Relaxed crystal structures

Cu3S8 (R-3), relaxed in r2SCAN:
{"group": "R-3", "cell": {"a": 8.192, "c": 9.852}, "sites": [["Cu", "9d", 0.5, 0, 0.5], ["S", "6c", 0, 0, 0.1024], ["S", "18f", 0.0342, 0.2691, 0.3669]]}

Ba8Pd3 (R-3), relaxed in r2SCAN:
{"group": "R-3", "cell": {"a": 11.345, "c": 13.673}, "sites": [["Pd", "9d", 0.5, 0, 0.5], ["Ba", "6c", 0, 0, 0.1686], ["Ba", "18f", -0.0587, 0.2291, 0.3883]]}

Cu3S8 (R-3), relaxed in PBEsol:
{"group": "R-3", "cell": {"a": 8.061, "c": 9.676}, "sites": [["Cu", "9d", 0.5, 0, 0.5], ["S", "6c", 0, 0, 0.1049], ["S", "18f", 0.0318, 0.2654, 0.3692]]}

Mg3Se8 (R-3), relaxed in r2SCAN:
{"group": "R-3", "cell": {"a": 9.101, "c": 10.951}, "sites": [["Mg", "9d", 0.5, 0, 0.5], ["Se", "6c", 0, 0, 0.1081], ["Se", "18f", 0.0323, 0.2586, 0.3762]]}
